Relaxed surfaces of Ti5SbIn2 (I4/mcm)

Miller indices refer to the conventional cell with roughly a = 10.6 Å, c = 5.5 Å. A slab's termination, or an adsorbate's site, needn't be the most stable one. Unless it was free, the lattice is the bulk crystal's, which may come from another functional.

A (110) slab (16 In, 8 Sb and 40 Ti atoms), relaxed in RPBE:
64
Lattice="5.5018 0 0 0 15.1696 0 0 0 29.8696" pbc="T T F"
Sb 1.375 0 7.635
Sb 4.126 7.585 7.635
In 0 3.792 8.322
In 2.751 11.377 8.322
Ti 2.678 2.36 8.576
Ti 2.824 5.225 8.576
Ti 5.429 9.944 8.576
Ti 0.073 12.81 8.576
Ti 5.486 1.294 9.791
Ti 0.016 6.291 9.791
Ti 2.735 8.879 9.791
Ti 2.767 13.875 9.791
Ti 1.357 3.77 10.993
Ti 4.145 3.815 10.993
Ti 1.394 11.4 10.993
Ti 4.107 11.355 10.993
In 2.777 1.272 11.181
In 2.724 6.312 11.181
In 0.027 8.857 11.181
In 5.475 13.897 11.181
Ti 0.046 1.168 12.624
Ti 5.456 6.417 12.624
Ti 2.797 8.752 12.624
Ti 2.705 14.002 12.624
In 0 3.792 13.585
In 2.751 11.377 13.585
Ti 2.741 2.334 13.823
Ti 2.761 5.251 13.823
Ti 5.492 9.919 13.823
Ti 0.01 12.835 13.823
Sb 4.126 0 14.904
Sb 1.375 7.585 14.904
Sb 1.375 0 14.966
Sb 4.126 7.585 14.966
Ti 5.492 2.334 16.047
Ti 0.01 5.251 16.047
Ti 2.741 9.919 16.047
Ti 2.761 12.835 16.047
In 2.751 3.792 16.285
In 0 11.377 16.285
Ti 2.797 1.168 17.246
Ti 2.705 6.417 17.246
Ti 0.046 8.752 17.246
Ti 5.456 14.002 17.246
In 0.027 1.272 18.689
In 5.475 6.312 18.689
In 2.777 8.857 18.689
In 2.724 13.897 18.689
Ti 1.394 3.815 18.876
Ti 4.107 3.77 18.876
Ti 1.357 11.355 18.876
Ti 4.145 11.4 18.876
Ti 2.735 1.294 20.079
Ti 2.767 6.291 20.079
Ti 5.486 8.879 20.079
Ti 0.016 13.875 20.079
Ti 5.429 2.36 21.294
Ti 0.073 5.225 21.294
Ti 2.678 9.944 21.294
Ti 2.824 12.81 21.294
In 2.751 3.792 21.547
In 0 11.377 21.547
Sb 4.126 0 22.235
Sb 1.375 7.585 22.235

A (110) slab with H added as an adsorbate (1 H, 32 In, 16 Sb and 80 Ti atoms, net moment 2.3 μB), relaxed in RPBE with the first 68 atoms held:
129
Lattice="11.0035 0 0 0 15.1696 0 0 0 29.8696" pbc="T T F"
Sb 1.375 0 6.385
Sb 6.877 0 6.385
Sb 4.126 7.585 6.385
Sb 9.628 7.585 6.385
In 0 3.792 7.072
In 5.502 3.792 7.072
In 2.751 11.377 7.072
In 8.253 11.377 7.072
Ti 2.678 2.36 7.326
Ti 8.18 2.36 7.326
Ti 2.824 5.225 7.326
Ti 8.325 5.225 7.326
Ti 5.429 9.944 7.326
Ti 10.931 9.944 7.326
Ti 0.073 12.81 7.326
Ti 5.574 12.81 7.326
Ti 5.486 1.294 8.541
Ti 10.988 1.294 8.541
Ti 0.016 6.291 8.541
Ti 5.518 6.291 8.541
Ti 2.735 8.879 8.541
Ti 8.237 8.879 8.541
Ti 2.767 13.875 8.541
Ti 8.268 13.875 8.541
Ti 1.357 3.77 9.743
Ti 4.145 3.815 9.743
Ti 6.858 3.77 9.743
Ti 9.647 3.815 9.743
Ti 1.394 11.4 9.743
Ti 4.107 11.355 9.743
Ti 6.896 11.4 9.743
Ti 9.609 11.355 9.743
In 2.777 1.272 9.931
In 8.279 1.272 9.931
In 2.724 6.312 9.931
In 8.226 6.312 9.931
In 0.027 8.857 9.931
In 5.528 8.857 9.931
In 5.475 13.897 9.931
In 10.977 13.897 9.931
Ti 0.046 1.168 11.374
Ti 5.548 1.168 11.374
Ti 5.456 6.417 11.374
Ti 10.957 6.417 11.374
Ti 2.797 8.752 11.374
Ti 8.299 8.752 11.374
Ti 2.705 14.002 11.374
Ti 8.207 14.002 11.374
In 0 3.792 12.335
In 5.502 3.792 12.335
In 2.751 11.377 12.335
In 8.253 11.377 12.335
Ti 2.741 2.334 12.573
Ti 8.243 2.334 12.573
Ti 2.761 5.251 12.573
Ti 8.262 5.251 12.573
Ti 5.492 9.919 12.573
Ti 10.994 9.919 12.573
Ti 0.01 12.835 12.573
Ti 5.511 12.835 12.573
Sb 1.375 0 13.716
Sb 4.126 0 13.654
Sb 6.877 0 13.716
Sb 9.628 0 13.654
Sb 1.375 7.585 13.654
Sb 4.126 7.585 13.716
Sb 6.877 7.585 13.654
Sb 9.628 7.585 13.716
Ti 0.007 2.327 14.739
Ti 5.524 5.244 14.814
Ti 2.733 9.909 14.834
Ti 8.223 9.904 14.84
Ti 2.751 12.839 14.78
Ti 8.235 12.827 14.774
Ti 5.522 2.334 14.874
Ti 0.04 5.282 14.857
In 2.719 3.76 14.967
In 8.36 3.823 14.977
In 5.468 11.395 15.036
In 10.977 11.408 15.037
Ti 8.273 1.181 15.916
Ti 2.791 6.355 16.032
Ti 5.507 8.755 15.998
Ti 10.984 8.777 15.977
Ti 10.909 14.046 16.018
Ti 5.428 14.07 15.969
Ti 2.904 1.15 16.074
Ti 8.271 6.414 16.058
In 0.166 1.364 17.321
Ti 4.155 3.803 17.348
In 2.627 13.827 17.398
In 8.223 13.872 17.366
Ti 7.047 3.795 17.451
In 5.565 6.285 17.493
In 0.076 6.442 17.549
In 2.679 8.743 17.504
In 5.589 1.376 17.624
Ti 1.457 3.935 17.554
Ti 9.742 3.903 17.576
In 8.172 8.821 17.56
Ti 1.291 11.272 17.627
Ti 4.011 11.298 17.566
Ti 6.745 11.383 17.643
Ti 9.563 11.368 17.602
Ti 8.475 1.202 18.605
Ti 5.497 13.951 18.713
Ti 5.412 9.031 18.822
Ti 8.21 6.105 18.924
Ti 10.855 9.141 18.86
Ti 2.957 6.174 19.037
Ti 2.908 0.919 19.073
Ti 0 14.28 19.064
Ti 5.643 4.07 19.745
Ti 8.091 10.469 19.91
H 1.272 0.352 20.001
Ti 0.198 2.075 20.01
Ti 0.164 4.954 20.009
Ti 2.513 10.055 20.019
Ti 2.564 12.856 20.023
Ti 7.876 13.264 20.095
In 2.772 3.537 20.19
In 8.48 3.559 20.303
In 5.273 11.456 20.336
In 10.841 11.657 20.298
Ti 6.477 1.104 20.438
Sb 5.596 6.768 20.431
Sb 1.092 7.508 20.767
Sb 9.277 0.314 21.214
Sb 4.509 14.47 21.314

A (110) slab with H added as an adsorbate (1 H, 32 In, 16 Sb and 80 Ti atoms, net moment 5.4 μB), relaxed in RPBE with the first 68 atoms held:
129
Lattice="11.0035 0 0 0 15.1696 0 0 0 29.8696" pbc="T T F"
Sb 1.375 0 6.385
Sb 6.877 0 6.385
Sb 4.126 7.585 6.385
Sb 9.628 7.585 6.385
In 0 3.792 7.072
In 5.502 3.792 7.072
In 2.751 11.377 7.072
In 8.253 11.377 7.072
Ti 2.678 2.36 7.326
Ti 8.18 2.36 7.326
Ti 2.824 5.225 7.326
Ti 8.325 5.225 7.326
Ti 5.429 9.944 7.326
Ti 10.931 9.944 7.326
Ti 0.073 12.81 7.326
Ti 5.574 12.81 7.326
Ti 5.486 1.294 8.541
Ti 10.988 1.294 8.541
Ti 0.016 6.291 8.541
Ti 5.518 6.291 8.541
Ti 2.735 8.879 8.541
Ti 8.237 8.879 8.541
Ti 2.767 13.875 8.541
Ti 8.268 13.875 8.541
Ti 1.357 3.77 9.743
Ti 4.145 3.815 9.743
Ti 6.858 3.77 9.743
Ti 9.647 3.815 9.743
Ti 1.394 11.4 9.743
Ti 4.107 11.355 9.743
Ti 6.896 11.4 9.743
Ti 9.609 11.355 9.743
In 2.777 1.272 9.931
In 8.279 1.272 9.931
In 2.724 6.312 9.931
In 8.226 6.312 9.931
In 0.027 8.857 9.931
In 5.528 8.857 9.931
In 5.475 13.897 9.931
In 10.977 13.897 9.931
Ti 0.046 1.168 11.374
Ti 5.548 1.168 11.374
Ti 5.456 6.417 11.374
Ti 10.957 6.417 11.374
Ti 2.797 8.752 11.374
Ti 8.299 8.752 11.374
Ti 2.705 14.002 11.374
Ti 8.207 14.002 11.374
In 0 3.792 12.335
In 5.502 3.792 12.335
In 2.751 11.377 12.335
In 8.253 11.377 12.335
Ti 2.741 2.334 12.573
Ti 8.243 2.334 12.573
Ti 2.761 5.251 12.573
Ti 8.262 5.251 12.573
Ti 5.492 9.919 12.573
Ti 10.994 9.919 12.573
Ti 0.01 12.835 12.573
Ti 5.511 12.835 12.573
Sb 1.375 0 13.716
Sb 4.126 0 13.654
Sb 6.877 0 13.716
Sb 9.628 0 13.654
Sb 1.375 7.585 13.654
Sb 4.126 7.585 13.716
Sb 6.877 7.585 13.654
Sb 9.628 7.585 13.716
Ti 0.019 2.324 14.761
Ti 5.519 5.248 14.814
Ti 2.729 9.907 14.831
Ti 8.218 9.904 14.844
Ti 2.744 12.839 14.753
Ti 8.231 12.828 14.778
Ti 5.511 2.332 14.878
Ti 0.043 5.282 14.859
In 2.718 3.757 14.954
In 8.361 3.821 14.977
In 5.46 11.402 15.038
In 10.97 11.407 15.039
Ti 8.288 1.175 15.916
Ti 2.791 6.349 16.032
Ti 8.267 6.425 16.048
Ti 5.504 8.763 15.994
Ti 10.975 8.776 15.978
Ti 10.903 14.046 16.025
Ti 5.44 14.084 15.967
Ti 2.894 1.149 16.069
Ti 4.163 3.837 17.312
In 0.181 1.346 17.363
Ti 7.049 3.816 17.446
In 2.65 13.805 17.354
In 8.204 13.877 17.373
Ti 1.435 3.943 17.506
In 5.569 6.305 17.491
In 2.665 8.734 17.506
In 5.566 1.396 17.634
Ti 9.742 3.885 17.586
In 0.061 6.442 17.553
In 8.159 8.823 17.568
Ti 1.279 11.272 17.639
Ti 4.001 11.276 17.576
Ti 6.73 11.382 17.645
Ti 9.556 11.377 17.604
Ti 8.437 1.208 18.603
Ti 5.474 13.966 18.704
Ti 5.399 9.043 18.834
Ti 8.201 6.097 18.919
Ti 10.845 9.139 18.863
Ti 2.968 6.155 19.036
Ti 0.01 14.227 19.041
Ti 2.91 0.793 19.149
Ti 5.629 4.077 19.733
Ti 8.074 10.495 19.907
Ti 0.161 2.121 20.033
Ti 0.164 4.94 20.007
Ti 2.494 10.067 20.011
Ti 2.534 12.939 20.016
In 2.773 3.481 20.137
Ti 7.814 13.29 20.118
H 1.585 14.796 20.067
In 8.464 3.574 20.294
In 5.248 11.468 20.341
In 10.837 11.636 20.312
Ti 6.487 1.104 20.449
Sb 5.592 6.771 20.433
Sb 1.105 7.498 20.751
Sb 9.301 0.299 21.194
Sb 4.583 14.413 21.353

A (110) slab (32 In, 16 Sb and 80 Ti atoms, net moment 2.2 μB), relaxed in RPBE with the first 68 atoms held:
128
Lattice="11.0035 0 0 0 15.1696 0 0 0 29.8696" pbc="T T F"
Sb 1.375 0 6.385
Sb 6.877 0 6.385
Sb 4.126 7.585 6.385
Sb 9.628 7.585 6.385
In 0 3.792 7.072
In 5.502 3.792 7.072
In 2.751 11.377 7.072
In 8.253 11.377 7.072
Ti 2.678 2.36 7.326
Ti 8.18 2.36 7.326
Ti 2.824 5.225 7.326
Ti 8.325 5.225 7.326
Ti 5.429 9.944 7.326
Ti 10.931 9.944 7.326
Ti 0.073 12.81 7.326
Ti 5.574 12.81 7.326
Ti 5.486 1.294 8.541
Ti 10.988 1.294 8.541
Ti 0.016 6.291 8.541
Ti 5.518 6.291 8.541
Ti 2.735 8.879 8.541
Ti 8.237 8.879 8.541
Ti 2.767 13.875 8.541
Ti 8.268 13.875 8.541
Ti 1.357 3.77 9.743
Ti 4.145 3.815 9.743
Ti 6.858 3.77 9.743
Ti 9.647 3.815 9.743
Ti 1.394 11.4 9.743
Ti 4.107 11.355 9.743
Ti 6.896 11.4 9.743
Ti 9.609 11.355 9.743
In 2.777 1.272 9.931
In 8.279 1.272 9.931
In 2.724 6.312 9.931
In 8.226 6.312 9.931
In 0.027 8.857 9.931
In 5.528 8.857 9.931
In 5.475 13.897 9.931
In 10.977 13.897 9.931
Ti 0.046 1.168 11.374
Ti 5.548 1.168 11.374
Ti 5.456 6.417 11.374
Ti 10.957 6.417 11.374
Ti 2.797 8.752 11.374
Ti 8.299 8.752 11.374
Ti 2.705 14.002 11.374
Ti 8.207 14.002 11.374
In 0 3.792 12.335
In 5.502 3.792 12.335
In 2.751 11.377 12.335
In 8.253 11.377 12.335
Ti 2.741 2.334 12.573
Ti 8.243 2.334 12.573
Ti 2.761 5.251 12.573
Ti 8.262 5.251 12.573
Ti 5.492 9.919 12.573
Ti 10.994 9.919 12.573
Ti 0.01 12.835 12.573
Ti 5.511 12.835 12.573
Sb 1.375 0 13.716
Sb 4.126 0 13.654
Sb 6.877 0 13.716
Sb 9.628 0 13.654
Sb 1.375 7.585 13.654
Sb 4.126 7.585 13.716
Sb 6.877 7.585 13.654
Sb 9.628 7.585 13.716
Ti 0.015 2.329 14.77
Ti 5.531 5.247 14.815
Ti 2.725 9.91 14.825
Ti 8.217 9.904 14.837
Ti 2.744 12.839 14.788
Ti 8.229 12.826 14.761
Ti 5.53 2.336 14.866
Ti 0.045 5.276 14.852
In 2.736 3.776 14.969
In 8.363 3.822 14.975
In 5.459 11.395 15.039
In 10.964 11.399 15.044
Ti 8.311 1.182 15.924
Ti 2.804 6.372 16.036
Ti 5.482 8.755 15.997
Ti 10.97 8.768 15.977
Ti 10.882 14.034 16.013
Ti 5.4 14.065 15.98
Ti 2.932 1.171 16.061
Ti 8.287 6.412 16.055
In 8.164 13.873 17.349
In 0.224 1.327 17.371
Ti 4.172 3.799 17.358
In 2.607 13.858 17.409
Ti 7.064 3.804 17.456
In 5.581 6.288 17.495
In 0.094 6.423 17.536
In 2.648 8.771 17.499
In 5.637 1.37 17.612
Ti 1.482 3.915 17.562
Ti 9.762 3.883 17.561
In 8.142 8.819 17.551
Ti 3.99 11.32 17.571
Ti 9.535 11.371 17.622
Ti 1.25 11.309 17.665
Ti 6.719 11.375 17.658
Ti 8.501 1.204 18.614
Ti 5.369 9.038 18.82
Ti 10.83 9.102 18.849
Ti 5.468 13.954 18.752
Ti 8.236 6.111 18.918
Ti 10.889 14.105 18.929
Ti 2.957 1.032 18.977
Ti 2.971 6.213 19.038
Ti 5.652 4.078 19.748
Ti 8.051 10.408 19.936
Ti 0.197 2.1 20.042
Ti 0.164 4.971 20.006
Ti 2.497 10.054 20.028
Ti 2.494 12.904 20.037
Ti 7.918 13.18 20.067
In 2.772 3.586 20.211
In 8.492 3.567 20.292
In 5.241 11.476 20.342
In 10.805 11.584 20.334
Ti 6.492 1.109 20.448
Sb 5.618 6.781 20.432
Sb 1.106 7.517 20.779
Sb 9.349 0.217 21.173
Sb 4.34 14.664 21.26

A (110) slab with OH added as an adsorbate (1 H, 32 In, 1 O, 16 Sb and 80 Ti atoms, net moment 2.7 μB), relaxed in RPBE with the first 68 atoms held:
130
Lattice="11.0035 0 0 0 15.1696 0 0 0 29.8696" pbc="T T F"
Sb 1.375 0 6.385
Sb 6.877 0 6.385
Sb 4.126 7.585 6.385
Sb 9.628 7.585 6.385
In 0 3.792 7.072
In 5.502 3.792 7.072
In 2.751 11.377 7.072
In 8.253 11.377 7.072
Ti 2.678 2.36 7.326
Ti 8.18 2.36 7.326
Ti 2.824 5.225 7.326
Ti 8.325 5.225 7.326
Ti 5.429 9.944 7.326
Ti 10.931 9.944 7.326
Ti 0.073 12.81 7.326
Ti 5.574 12.81 7.326
Ti 5.486 1.294 8.541
Ti 10.988 1.294 8.541
Ti 0.016 6.291 8.541
Ti 5.518 6.291 8.541
Ti 2.735 8.879 8.541
Ti 8.237 8.879 8.541
Ti 2.767 13.875 8.541
Ti 8.268 13.875 8.541
Ti 1.357 3.77 9.743
Ti 4.145 3.815 9.743
Ti 6.858 3.77 9.743
Ti 9.647 3.815 9.743
Ti 1.394 11.4 9.743
Ti 4.107 11.355 9.743
Ti 6.896 11.4 9.743
Ti 9.609 11.355 9.743
In 2.777 1.272 9.931
In 8.279 1.272 9.931
In 2.724 6.312 9.931
In 8.226 6.312 9.931
In 0.027 8.857 9.931
In 5.528 8.857 9.931
In 5.475 13.897 9.931
In 10.977 13.897 9.931
Ti 0.046 1.168 11.374
Ti 5.548 1.168 11.374
Ti 5.456 6.417 11.374
Ti 10.957 6.417 11.374
Ti 2.797 8.752 11.374
Ti 8.299 8.752 11.374
Ti 2.705 14.002 11.374
Ti 8.207 14.002 11.374
In 0 3.792 12.335
In 5.502 3.792 12.335
In 2.751 11.377 12.335
In 8.253 11.377 12.335
Ti 2.741 2.334 12.573
Ti 8.243 2.334 12.573
Ti 2.761 5.251 12.573
Ti 8.262 5.251 12.573
Ti 5.492 9.919 12.573
Ti 10.994 9.919 12.573
Ti 0.01 12.835 12.573
Ti 5.511 12.835 12.573
Sb 1.375 0 13.716
Sb 4.126 0 13.654
Sb 6.877 0 13.716
Sb 9.628 0 13.654
Sb 1.375 7.585 13.654
Sb 4.126 7.585 13.716
Sb 6.877 7.585 13.654
Sb 9.628 7.585 13.716
Ti 2.762 9.912 14.749
Ti 5.479 2.319 14.827
Ti 10.966 2.319 14.842
Ti 10.976 5.243 14.784
Ti 5.492 5.257 14.769
Ti 8.285 12.837 14.808
Ti 8.285 9.921 14.857
Ti 2.792 12.869 14.857
In 2.721 3.814 15.046
In 8.199 3.796 15.028
In 0.112 11.41 14.967
In 5.482 11.354 14.968
Ti 8.186 6.461 15.948
Ti 0.041 8.767 15.909
Ti 2.705 1.184 15.979
Ti 8.241 1.163 16.005
Ti 2.62 6.442 16.027
Ti 5.56 13.954 16.031
Ti 5.657 8.752 16.076
Ti 0.046 14.002 16.064
In 2.926 8.912 17.321
In 5.368 6.278 17.37
In 10.914 6.29 17.385
Ti 6.92 11.386 17.351
Ti 9.836 11.365 17.446
In 5.383 1.171 17.507
Ti 1.522 11.473 17.539
In 8.344 13.858 17.493
In 10.895 1.242 17.569
Ti 6.727 3.725 17.554
Ti 1.283 3.796 17.61
Ti 9.46 3.797 17.634
In 8.375 8.944 17.572
Ti 4.232 11.496 17.564
In 2.862 14.021 17.558
Ti 4.001 3.743 17.68
Ti 0.253 8.794 18.606
Ti 8.137 6.357 18.69
Ti 8.116 1.429 18.818
Ti 2.564 1.566 18.867
Ti 10.998 13.68 18.922
Ti 2.583 6.625 19.037
Ti 5.745 13.743 19.043
Ti 5.946 8.397 19.257
Ti 8.405 11.638 19.737
Ti 10.817 2.931 19.899
Ti 5.227 2.482 20.017
Ti 5.3 5.34 20.006
Ti 2.977 9.605 20.003
Ti 2.95 12.482 19.992
Ti 10.499 5.737 20.141
In 5.554 11.084 20.179
In 7.977 3.848 20.318
In 2.58 4.046 20.331
O 4.202 7.552 20.263
In 0.254 11.145 20.307
Ti 9.16 8.71 20.404
Sb 8.369 14.34 20.427
Sb 3.832 15.066 20.728
H 4.154 7.497 21.237
Sb 0.932 7.962 21.243
Sb 7.439 6.738 21.414
